Relaxed surfaces of HgC4N2H4Br2 (C2/m)

Miller indices refer to the conventional cell with roughly a = 12.3 Å, b = 7.7 Å, c = 3.9 Å, beta = 95.5°. A slab's termination, or an adsorbate's site, needn't be the most stable one. Unless it was free, the lattice is the bulk crystal's, which may come from another functional.

A (021) slab (8 Br, 16 C, 16 H, 4 Hg and 8 N atoms), relaxed in r2SCAN+D4 with the first 20 atoms held:
52
Lattice="8.0324 0 0 -0.962 8.4431 0 0 0 25.2896" pbc="T T F"
C 7.206 0.279 10.568
H -0.208 5.875 10.755
C -0.465 6.902 10.984
Hg 3.704 3.946 11.271
C 7.873 0.989 11.558
H 7.616 2.016 11.786
C 0.201 7.612 11.973
N 0.829 0.428 12.251
H 1 7.163 12.549
Br 4.365 1.52 12.567
Br 1.36 4.123 12.723
H 3.762 6.923 12.741
N 4.895 5.215 13.039
C 4.561 6.473 13.317
H 6.141 3.626 13.504
C 5.884 4.653 13.732
Hg 2.02 1.697 14.019
C 5.228 7.183 14.306
H 4.97 8.21 14.534
C 6.55 5.363 14.721
Br 7.002 6.151 6.667
H -0.113 3.253 7.358
N 0.866 1.453 7.661
C 0.67 2.745 7.909
H 1.057 8.248 8.142
C 1.848 0.858 8.339
Hg 5.347 6.166 8.473
C 1.428 3.441 8.845
H 1.255 4.49 9.047
C 2.625 1.541 9.266
N 2.401 2.833 9.52
Br 3.178 6.538 9.736
H 3.419 1.055 9.819
Br 5.99 3.734 9.876
H 6.402 0.733 10.004
N 6.577 7.463 10.29
N 6.217 6.622 14.999
H 7.355 4.909 15.286
Br 7.766 1.908 15.414
H 2.305 4.588 15.471
Br 1.584 7.547 15.553
N 3.323 2.81 15.769
C 3.099 4.101 16.024
H 4.469 1.152 16.242
C 4.296 2.202 16.445
Hg -0.585 7.92 16.817
C 3.876 4.784 16.951
H 3.705 5.837 17.148
C 5.054 2.898 17.381
N 4.858 4.189 17.628
H 5.837 2.389 17.932
Br 5.793 7.934 18.623

A (201) slab (8 Br, 16 C, 16 H, 4 Hg and 8 N atoms), relaxed in r2SCAN+D4 with the first 26 atoms held:
52
Lattice="7.7136 0 0 -3.8568 7.572 0 0 0 24.8472" pbc="T T F"
H 1.258 0.996 10.261
H 6.455 0.996 10.261
Br 3.857 5.774 10.355
C -0.694 1.886 10.51
C 0.694 1.886 10.51
N -1.376 2.985 10.828
N 1.376 2.985 10.828
Hg 3.857 2.985 10.828
C -0.694 4.084 11.146
C 0.694 4.084 11.146
Br 3.857 0.196 11.301
H -1.258 4.974 11.395
H 1.258 4.974 11.395
Br 3.857 3.48 13.546
H -2.598 6.274 13.452
H 2.598 6.274 13.452
C -3.163 7.165 13.701
C 3.163 7.165 13.701
N 1.376 0.691 14.019
Hg 3.857 0.691 14.019
N 6.338 0.691 14.019
C -0.694 1.79 14.338
C 0.694 1.79 14.338
Br 0 5.474 14.492
H -1.258 2.68 14.586
H 1.258 2.68 14.586
Br 0 0.046 6.664
H -1.26 3.037 7.136
H 1.26 3.037 7.136
C -0.693 3.943 7.312
C 0.693 3.943 7.312
N -1.372 5.066 7.54
N 1.372 5.066 7.54
Hg 3.857 5.247 7.642
C -0.694 6.187 7.769
C 0.694 6.187 7.769
H -1.264 7.092 7.938
H 1.264 7.092 7.938
Br 3.857 2.561 8.029
Br 3.857 1.115 16.818
H 2.593 4.156 16.909
H 5.121 4.156 16.909
C 3.163 5.061 17.079
C 4.55 5.061 17.079
Hg 0 6.001 17.205
N -2.484 6.182 17.308
N 2.484 6.182 17.308
C -3.164 7.305 17.535
C 3.164 7.305 17.535
H 1.26 0.639 17.711
H 6.453 0.639 17.711
Br 0 3.63 18.183

A (100) slab (4 Br, 8 C, 8 H, 2 Hg and 4 N atoms), relaxed in r2SCAN+D4 with the first 10 atoms held:
26
Lattice="3.9299 0 0 0 7.7136 0 0 0 24.2664" pbc="T T F"
C 0.872 0.694 10.137
C 0.872 7.019 10.137
H 1.19 1.258 11.005
Br 2.501 3.857 11.048
H 1.19 6.455 11.005
Br 2.897 0 13.219
H 0.278 2.598 13.262
H 0.278 5.115 13.262
C 0.596 3.163 14.129
C 0.596 4.551 14.129
H 3.765 1.272 7.105
Br 2.418 3.857 7.081
H 3.765 6.441 7.105
C 0.135 0.693 7.971
C 0.135 7.02 7.971
Hg 0.491 3.857 9.04
N 0.503 1.374 9.056
N 0.503 6.34 9.056
Hg 0.977 0 15.226
N 0.965 2.483 15.21
N 0.965 5.231 15.21
C 1.333 3.163 16.296
C 1.333 4.55 16.296
Br 2.98 0 17.186
H 1.633 2.585 17.162
H 1.633 5.129 17.162

A (13-1) slab (10 Br, 20 C, 20 H, 5 Hg and 10 N atoms), relaxed in r2SCAN+D4 with the first 27 atoms held:
65
Lattice="8.4977 0 0 -1.1345 10.282 0 0 0 26.1998" pbc="T T F"
C 6.91 1.085 10.824
C 1.001 1.591 11.28
Br 1.925 5.162 11.337
H 2.05 1.786 11.462
H 7.362 5.196 11.507
C 7.54 0.634 11.976
N 5.536 4.377 12.044
Hg 2.366 7.775 12.119
N 0.331 0.891 12.194
C 6.825 4.634 12.261
H 7.003 0.072 12.73
H 3.817 3.482 12.775
Br 3.942 0.106 12.901
C 4.867 3.677 12.958
C 7.455 4.182 13.413
Br -0.119 7.753 13.47
H 0.006 4.378 13.596
H 5.318 7.787 13.641
C 5.497 3.226 14.109
N 3.492 6.968 14.177
Hg 1.457 0.085 14.252
N 6.785 3.483 14.327
C 4.781 7.225 14.395
H 4.96 2.664 14.863
H 1.773 6.073 14.908
Br 1.899 2.698 15.034
C 2.823 6.268 15.091
Br 6.181 0.462 6.672
H 3.168 0.285 7.422
Hg 6.579 2.662 7.655
N 0.158 9.815 7.878
C 1.457 9.972 8.121
Br 7.156 4.998 8.254
H 6.919 8.914 8.542
C -0.521 9.053 8.734
Br 3.853 2.945 8.91
C 2.075 9.403 9.228
H 0.897 2.647 9.406
H 3.131 9.543 9.423
C 0.084 8.46 9.836
N 7.572 1.8 9.917
Hg 4.42 5.173 9.973
C 0.361 2.056 10.139
N 1.381 8.652 10.082
Br 4.952 7.61 10.544
H -0.472 7.844 10.532
H 5.86 0.886 10.644
C 5.409 6.737 15.535
H 6.469 6.903 15.692
Br 7.364 0.292 15.844
H 4.273 0.052 15.863
C 3.461 5.817 16.24
N 1.313 9.446 16.262
Hg 7.948 2.711 16.418
N 4.754 6.039 16.461
C 2.593 9.688 16.54
H -0.401 8.443 16.838
H 2.908 5.26 16.988
C 0.636 8.638 17.077
C 3.195 9.11 17.651
Br -0.367 4.755 17.783
H 4.24 9.3 17.867
C 1.252 8.082 18.191
N 2.529 8.312 18.483
H 0.697 7.432 18.858

A (131) slab (10 Br, 20 C, 20 H, 5 Hg and 10 N atoms), relaxed in r2SCAN+D4 with the first 28 atoms held:
65
Lattice="8.0324 0 0 0.7214 11.0394 0 0 0 26.1744" pbc="T T F"
C 1.218 8.25 11.081
C 7.928 10.116 11.132
Br 6.048 2.643 11.274
Br 3.043 5.125 12.073
C 1.885 8.691 12.216
C 8.594 10.557 12.267
H 7.616 0.456 12.743
Hg 3.704 2.453 12.725
H 7.824 4.45 12.706
N 6.578 6.104 12.651
H 2.684 8.112 12.662
H 5.445 7.833 12.788
N 1.55 9.841 12.798
C 7.567 5.388 13.183
C 6.244 7.254 13.234
Br 5.086 10.82 13.376
Br 1.36 2.263 14.175
C 8.234 5.829 14.318
C 6.911 7.695 14.369
H 6.141 1.588 14.808
N 4.895 3.242 14.753
H 1 5.25 14.764
H 6.654 8.633 14.845
Hg 2.742 10.63 14.827
H 3.762 4.97 14.89
N 7.9 6.979 14.9
C 5.884 2.525 15.285
C 4.561 4.392 15.336
Br 8.301 8.87 6.687
Hg 6.752 8.302 8.469
N 0.979 0.853 8.557
H 2.885 10.201 8.627
H 7.979 2.638 8.715
Br 7.095 5.437 8.891
C 1.963 0.125 9.082
C 0.739 2.028 9.13
Br 4.704 8.204 9.937
C 2.708 0.564 10.169
C 1.462 2.476 10.23
H 1.477 7.314 10.6
N 8.252 8.961 10.551
H 4.228 11.009 10.595
N 2.447 1.742 10.742
H 1.251 3.43 10.696
Hg 5.293 5.28 10.708
H 7.123 10.698 10.7
Br 3.245 7.791 15.662
Br 8.463 10.485 16.24
C 6.544 2.974 16.423
C 5.25 4.833 16.461
N 3.292 0.27 16.805
H 2.247 2.049 16.921
H 7.334 2.377 16.863
H 5.001 5.78 16.927
H 5.186 9.606 16.879
N 6.239 4.127 17.009
Hg 1.056 7.835 16.982
C 4.984 10.568 17.333
C 3.038 1.455 17.364
C 5.702 11.017 18.437
C 3.774 1.893 18.455
Br 7.526 7.321 18.802
H 3.573 2.86 18.904
H 6.483 10.399 18.865
N 4.744 1.159 18.999

A (130) slab (10 Br, 20 C, 20 H, 5 Hg and 10 N atoms), relaxed in r2SCAN+D4 with the first 26 atoms held:
65
Lattice="3.9299 0 0 1.4679 18.845 0 0 0 27.5026" pbc="T T F"
C 4.526 10.05 11.711
H 3.719 2.793 12.139
H 4.208 9.085 12.086
Br 3.386 15.32 12.104
C 1.361 12.161 12.152
N 0.489 4.721 12.422
Hg 1.468 17.266 12.511
N 0.979 10.966 12.599
Br 2.012 0.368 12.918
C 4.037 3.527 12.869
H 1.19 6.602 12.935
H 1.679 12.895 12.882
C 0.872 5.637 13.31
C 4.037 3.243 14.228
H 3.719 2.278 14.603
Br 2.897 8.512 14.62
C 0.872 5.353 14.669
H 4.697 14.83 14.656
N 1.468 16.759 14.939
Hg 0.979 10.458 15.027
N 0.489 4.158 15.116
H 1.19 6.087 15.399
Br 2.99 12.405 15.434
C 5.015 15.564 15.386
H 2.168 18.639 15.452
C 1.851 17.674 15.827
Br 2.279 10.087 6.816
H 4.655 16.369 7.137
Hg 4.666 11.955 7.381
N 5.328 18.31 7.372
Br 3.138 13.918 7.628
C 4.974 17.12 7.849
H 0.615 1.344 7.895
C 0.317 0.371 8.267
C 5 16.83 9.21
Br 2.087 3.411 9.348
C 0.347 0.101 9.63
H 4.215 9.601 9.622
H 4.699 15.863 9.594
N 0.955 11.539 9.905
Hg 0.468 5.241 9.959
N 1.454 17.749 10.094
Br 2.791 7.175 10.161
H 0.67 0.838 10.355
C 4.52 10.339 10.354
H 1.645 13.423 10.425
C 1.342 12.45 10.793
C 4.999 15.296 16.749
H 4.664 14.329 17.106
C 1.841 17.379 17.186
H 4.301 8.072 17.273
Br 2.125 1.763 17.437
N 1.051 10.015 17.465
Hg 0.503 3.688 17.569
N 1.446 16.195 17.654
H 1.742 11.914 17.886
H 2.158 18.12 17.91
C 0.714 8.83 17.968
Br 2.857 5.556 18.182
C 1.464 10.957 18.312
C 0.793 8.591 19.337
H 4.439 7.626 19.742
C 1.546 10.698 19.674
N 1.213 9.519 20.194
H 1.892 11.463 20.361

A (11-2) slab (12 Br, 24 C, 24 H, 6 Hg and 12 N atoms), relaxed in r2SCAN+D4 with the first 32 atoms held:
78
Lattice="7.2747 0 0 -1.1687 13.4964 0 0 0 27.4178" pbc="T T F"
C 1.917 11.257 11.334
N -0.118 12.462 11.278
C -0.693 11.434 11.899
N 1.341 10.23 11.955
H 5.527 11.513 12.135
C 0.043 10.308 12.241
Br 1.288 2.508 12.367
H 5.726 6.963 12.378
Hg 2.657 8.217 12.566
Br 5.194 0.428 12.765
H -0.413 9.47 12.754
C 5.27 6.125 12.891
H -0.214 4.921 12.997
C 6.006 4.999 13.233
N 3.972 6.204 13.177
C 3.396 5.176 13.798
N 5.431 3.971 13.854
H 2.342 5.254 14.033
C 4.132 4.049 14.139
H 2.541 0.704 14.276
Br 4.209 9.746 14.265
Hg 6.746 1.958 14.464
H 3.677 3.212 14.653
Br 0.84 7.666 14.664
C 0.916 13.363 14.79
H 2.706 12.158 14.896
C 1.652 12.236 15.131
N -0.382 13.441 15.075
C -0.958 12.413 15.696
N 1.077 11.209 15.752
H 5.263 12.492 15.932
C -0.222 11.287 16.038
Br 1.334 6.943 6.876
H 5.876 6.21 8.404
Br 6.07 0.145 8.649
Hg 2.777 7.515 8.766
C 5.458 5.4 8.991
H 0.039 4.325 9.2
N 4.16 5.438 9.284
C 6.259 4.359 9.443
C 3.654 4.445 10.016
N 5.76 3.381 10.193
Br 4.389 8.807 10.238
H 2.6 4.492 10.262
C 4.458 3.414 10.474
H 1.645 13.219 10.49
Hg 7.043 1.156 10.703
Br 1.029 6.771 10.982
C 1.178 12.38 10.993
H 4.058 2.61 11.082
H 2.972 11.182 11.104
Br 1.112 3.39 16.049
H 5.276 7.637 15.978
Hg 2.389 9.07 16.305
H -0.691 10.45 16.54
C 4.867 6.818 16.56
Br 4.964 1.417 16.749
H 6.702 5.691 16.708
N 3.569 6.869 16.863
C 5.651 5.752 16.966
C 3.055 5.879 17.585
N 5.131 4.749 17.672
H 2.005 5.925 17.848
C 3.842 4.807 17.99
H 2.291 1.185 18.124
Br 3.743 10.12 18.167
Hg 6.665 2.741 18.269
C 1.754 0.345 18.552
H 3.418 3.995 18.568
N 0.444 0.489 18.746
H 2.28 12.51 18.67
C 1.223 12.65 18.869
C 5.885 12.962 19.275
N 0.57 11.62 19.407
H 4.816 13.078 19.415
C -0.733 11.786 19.619
Br 0.59 3.968 20.089
H 5.998 10.96 20.063

A (11-2) slab (18 Br, 36 C, 36 H, 9 Hg and 18 N atoms), relaxed in r2SCAN+D4 with the first 36 atoms held:
117
Lattice="7.2747 0 0 -1.1687 13.4964 0 0 0 33.1131" pbc="T T F"
C 4.132 4.049 14.139
H 2.541 0.704 14.276
Br 4.209 9.746 14.265
Hg 6.746 1.958 14.464
H 3.677 3.212 14.653
Br 0.84 7.666 14.664
C 0.916 13.363 14.79
H 2.706 12.158 14.896
C 1.652 12.236 15.131
N -0.382 13.441 15.075
C -0.958 12.413 15.696
N 1.077 11.209 15.752
H 5.263 12.492 15.932
C -0.222 11.287 16.038
Br 1.023 3.487 16.164
H 5.462 7.942 16.175
Hg 2.392 9.196 16.363
Br 4.93 1.407 16.562
H -0.677 10.449 16.551
C 5.006 7.104 16.688
H -0.479 5.9 16.794
C 5.742 5.978 17.03
N 3.708 7.183 16.973
C 3.132 6.155 17.594
N 5.166 4.95 17.651
H 2.078 6.233 17.83
C 3.868 5.028 17.936
H 2.276 1.683 18.073
Br 3.944 10.725 18.062
Hg 6.482 2.937 18.261
H 3.412 4.191 18.449
Br 0.576 8.645 18.46
C 1.821 0.845 18.586
H 2.442 13.137 18.693
N 0.522 0.924 18.872
C 1.388 13.215 18.928
Br 1.471 6.932 6.869
H 5.999 6.201 8.482
Hg 2.872 7.526 8.786
Br 4.623 13.245 8.889
C 5.549 5.371 9.013
H 0.093 4.223 9.176
N 4.25 5.433 9.296
C 6.31 4.275 9.403
C 3.703 4.415 9.961
N 5.767 3.263 10.072
H 2.65 4.485 10.204
Br 4.466 8.812 10.276
C 4.465 3.326 10.35
H 1.773 13.28 10.601
Hg 6.954 1.021 10.683
H 4.031 2.499 10.901
Br 1.078 6.762 10.951
H 3.09 11.217 11.137
C 1.302 12.43 11.078
C 2.037 11.29 11.378
N 0.009 12.509 11.372
N 1.455 10.247 11.964
C -0.571 11.459 11.951
Br 1.269 2.463 12.163
H 5.65 11.535 12.189
C 0.156 10.318 12.25
H 5.747 6.964 12.391
Hg 2.672 8.218 12.576
H -0.3 9.462 12.733
Br 5.156 0.475 12.865
C 5.282 6.129 12.899
H -0.203 4.929 13.02
C 6.016 5.002 13.249
N 3.983 6.205 13.173
C 3.4 5.175 13.788
N 5.436 3.976 13.867
H 2.344 5.257 14.013
N 0.81 12.185 19.547
C 6.052 13.393 19.491
H 4.998 13.467 19.729
Br 0.809 4.459 19.827
C -0.487 12.264 19.831
H 5.111 8.928 19.997
Hg 2.103 10.152 20.163
H -0.948 11.428 20.343
C 4.67 8.071 20.492
Br 4.673 2.486 20.552
H 6.479 6.898 20.591
C 5.421 6.953 20.82
N 3.367 8.12 20.767
N 4.859 5.901 21.414
C 2.805 7.074 21.367
H 1.749 7.129 21.603
C 3.559 5.953 21.691
H 1.901 2.427 21.774
Br 3.738 11.593 21.762
Hg 6.333 3.91 22.016
H 3.102 5.1 22.177
C 1.454 1.599 22.312
H 3.245 0.399 22.43
Br 0.326 9.612 22.437
N 0.157 1.683 22.605
C 2.194 0.488 22.678
C 6.869 0.678 23.268
N 0.461 12.97 23.333
H 5.817 0.75 23.513
C -0.829 13.059 23.635
H 4.9 9.45 23.703
Br 0.479 5.036 23.765
Hg 1.996 10.96 23.963
H 6.132 7.315 24.208
C 4.408 8.608 24.177
H 5.985 12.239 24.173
C 5.086 7.433 24.468
N 3.11 8.734 24.454
C 2.5 7.707 25.04
N 4.487 6.397 25.055
C 3.198 6.545 25.349
H 1.442 7.808 25.254
H 2.699 5.714 25.835
Br 3.143 12.234 25.783

A (11-1) slab (6 Br, 12 C, 12 H, 3 Hg and 6 N atoms), relaxed in r2SCAN+D4 with the first 15 atoms held:
39
Lattice="7.2747 0 0 2.9208 7.4825 0 0 0 25.5321" pbc="T T F"
N 5.431 5.613 10.648
C 4.132 5.761 10.905
H 3.677 5.081 11.614
Hg 6.746 3.82 11.75
H 2.541 2.56 11.886
C 2.085 1.88 12.595
N 8.061 2.028 12.851
H 3.875 0.742 13.003
Br 8.298 5.731 13.005
C 2.821 0.877 13.211
C 7.486 1.192 13.713
H 6.432 1.327 13.921
Br 4.93 3.82 13.918
N 2.245 0.04 14.073
C 0.947 0.189 14.329
Br 5.605 0.713 6.74
Hg 6.945 1.997 8.339
H 2.834 0.702 8.532
C 2.359 0.002 9.21
Br 8.475 3.75 9.332
N 1.06 0.149 9.46
H 7.066 6.336 9.602
C 6.011 6.466 9.807
C 3.404 6.777 10.304
H 9.626 6.915 10.518
Br 5.151 1.963 10.609
H 3.399 6.987 15.026
Hg 6.512 5.523 15.166
H 2.194 4.011 15.422
C 1.672 3.305 16.059
N 7.631 3.465 16.199
H 3.393 2.095 16.542
C 2.331 2.26 16.692
Br 7.77 7.035 16.741
C 6.983 2.607 16.981
H 5.91 2.728 17.079
N 1.695 1.403 17.49
C 7.661 1.586 17.638
H 7.13 0.899 18.287

A (22-1) slab (8 Br, 16 C, 16 H, 4 Hg and 8 N atoms), relaxed in r2SCAN+D4 with the first 24 atoms held:
52
Lattice="7.2747 0 0 2.6565 9.9974 0 0 0 25.8348" pbc="T T F"
N 1.051 1.661 10.722
Br 5.194 3.71 11.111
H 3.677 7.073 11.076
H 4.139 0.504 11.305
C 3.085 0.703 11.454
Hg 6.746 5.935 11.636
C 0.475 1.17 11.818
H 6.696 1.368 11.967
H 2.541 4.797 12.196
Br 8.298 8.16 12.161
N 2.51 0.212 12.55
C 1.211 0.439 12.74
C 2.085 4.401 13.095
N 8.061 4.628 13.285
H 0.756 0.043 13.639
Br 4.93 6.678 13.674
H 3.875 3.472 13.868
C 2.821 3.67 14.017
Hg 6.482 8.903 14.199
C 7.486 4.137 14.381
H 6.432 4.336 14.53
Br 5.377 1.13 14.724
H 2.276 7.765 14.758
N 2.245 3.179 15.113
H 5.936 9.187 7.353
Br 5.617 1.205 7.948
C 5.424 8.715 8.184
N 4.132 8.987 8.343
H 7.167 7.665 8.928
Hg 6.96 2.969 9.032
C 6.111 7.874 9.049
Br 8.471 4.986 9.354
C 3.518 8.398 9.367
H 2.467 8.624 9.513
H 2.818 1.842 9.646
N 5.483 7.292 10.07
C 4.183 7.54 10.236
C 2.35 1.435 10.534
C 0.947 3.405 15.3
C 9.045 7.298 15.599
N 7.745 7.546 15.765
H 7.753 2.998 16.189
H 3.486 6.213 16.322
C 2.435 6.439 16.468
Br 4.757 9.852 16.481
Hg 3.611 1.871 16.802
C 7.117 6.963 16.786
H 6.061 7.172 16.907
N 1.821 5.85 17.492
C 7.804 6.122 17.651
Br 4.955 3.635 17.887
H 7.292 5.651 18.482

A (31-2) slab (12 Br, 24 C, 24 H, 6 Hg and 12 N atoms), relaxed in r2SCAN+D4 with the first 34 atoms held:
78
Lattice="8.0324 0 0 1.0584 13.069 0 0 0 26.5461" pbc="T T F"
N 8.262 8.651 11.065
C 8.594 10.978 11.324
H 5.804 1.183 11.478
C 6.213 3.299 11.629
Hg 7.07 6.551 11.636
C 7.928 9.803 11.643
H 8.337 11.919 11.795
C 5.547 2.123 11.948
N 5.879 4.451 12.207
Br 1.023 1.075 12.397
H 7.129 9.788 12.374
Br 1.382 5.497 12.651
H 4.367 9.853 12.674
N 4.558 2.122 12.84
C 4.891 4.449 13.099
H 3.159 7.723 13.253
Hg 3.367 0.022 13.412
C 4.224 3.274 13.419
C 3.568 9.839 13.404
H 4.633 5.389 13.57
C 2.901 8.663 13.724
N 3.234 10.991 13.983
H 3.425 3.259 14.149
Br 6.41 7.615 14.172
H 0.663 3.324 14.449
Br 6.769 12.037 14.426
N 1.913 8.662 14.616
C 2.245 10.989 14.875
H 7.487 1.194 15.029
C 7.897 3.309 15.18
Hg 0.721 6.562 15.187
C 1.579 9.814 15.194
H 1.988 11.929 15.346
C 7.23 2.134 15.499
Br 3.938 7.999 6.73
H 5.818 3.368 7.739
Hg 5.536 6.741 8.097
C 4.893 3.368 8.304
H 4.706 1.22 8.437
Br 7.859 0.997 8.476
N 4.375 4.548 8.644
C 4.281 2.184 8.689
Br 7.705 5.663 8.858
H 2.748 9.818 9.197
N 3.157 2.197 9.401
C 3.255 4.558 9.363
C 2.639 3.374 9.74
H 2.857 5.521 9.657
H 1.499 7.709 9.728
Hg 1.725 0.087 9.853
C 1.917 9.821 9.892
C 1.236 8.65 10.194
H 1.729 3.371 10.328
N 1.572 10.975 10.456
Br 4.765 7.622 10.734
Br 4.978 12.032 10.699
H 7.017 3.306 10.902
N 7.472 4.476 15.668
H 8.802 9.812 15.914
Br 2.771 1.109 16.072
N 6.177 2.139 16.314
Br 2.701 5.47 16.404
H 5.69 9.72 16.382
C 6.426 4.481 16.49
C 5.778 3.301 16.821
H 6.081 5.439 16.86
H 4.279 7.705 16.936
C 4.814 9.795 17.016
Hg 5.98 13.002 16.97
C 4.043 8.686 17.334
H 4.908 3.299 17.468
N 4.485 11.006 17.464
N 2.966 8.775 18.115
C 3.407 11.111 18.237
Br 7.871 12.271 18.448
C 2.66 9.987 18.571
H 3.128 12.101 18.578
H 1.786 10.076 19.207

A (33-1) slab (12 Br, 24 C, 24 H, 6 Hg and 12 N atoms), relaxed in r2SCAN+D4 with the first 39 atoms held:
78
Lattice="7.2747 0 0 2.3922 13.2158 0 0 0 28.1104" pbc="T T F"
H 3.677 7.824 11.347
C 3.132 11.985 11.28
H 9.353 12.208 11.388
C 2.349 2.187 11.906
N 1.051 2.446 12.048
Br 5.194 4.532 12.033
Hg 6.746 6.816 12.116
Br 8.298 9.101 12.2
N 5.166 11.187 12.184
C 3.868 11.446 12.327
H 4.139 1.425 12.845
H 2.541 5.809 12.886
C 3.085 1.648 12.953
C 0.475 2.177 13.219
H 6.696 2.4 13.326
H 3.412 11.232 13.286
C 2.085 5.595 13.845
N 8.061 5.854 13.987
Br 4.93 7.94 13.971
N 2.51 1.379 14.123
Hg 6.482 10.225 14.055
Br 8.034 12.509 14.139
C 1.211 1.639 14.266
H 3.875 4.833 14.784
H 2.276 9.217 14.825
C 2.821 5.056 14.892
H 0.756 1.424 15.224
C 7.486 5.585 15.157
H 6.432 5.809 15.265
C 1.821 9.003 15.784
N 7.797 9.262 15.926
Br 4.665 11.348 15.91
Hg 3.825 0.417 15.994
Br 5.377 2.702 16.078
N 2.245 4.787 16.062
C 0.947 5.047 16.204
H 3.611 8.241 16.723
C 2.557 8.464 16.83
H 9.287 12.625 16.764
H 5.85 9.037 7.201
C 5.358 8.77 8.13
N 4.063 9.056 8.24
H 5.457 12.26 9.031
H 7.123 7.925 9.063
C 6.068 8.157 9.153
Br 5.6 1.436 9.417
C 3.477 8.718 9.385
H 2.427 8.956 9.504
Br 1.17 5.434 10.047
C 4.991 12.021 9.981
N 3.69 12.273 10.105
Hg 6.933 3.383 10.155
N 5.465 7.817 10.291
C 4.167 8.09 10.417
H 6.798 11.268 10.919
H 2.818 2.414 10.956
C 5.739 11.477 11.017
C 7.219 8.978 17.093
H 7.759 4.822 17.158
H 6.164 9.202 17.2
C 8.786 12.332 17.681
N 7.487 12.611 17.803
Hg 3.584 3.858 17.949
N 1.981 8.177 17.995
Br 2.132 1.761 18.082
C 7.955 8.426 18.132
Br 5.204 5.802 18.249
H 3.229 11.4 18.587
C 2.181 11.657 18.696
C 6.868 12.244 18.924
H 5.813 12.476 19.01
H 7.486 8.184 19.079
N 8.85 11.283 19.821
C 7.561 11.589 19.934
Hg 3.344 7.304 20.009
Br 1.845 5.342 20.221
Br 4.819 9.251 20.282
H 7.056 11.3 20.848
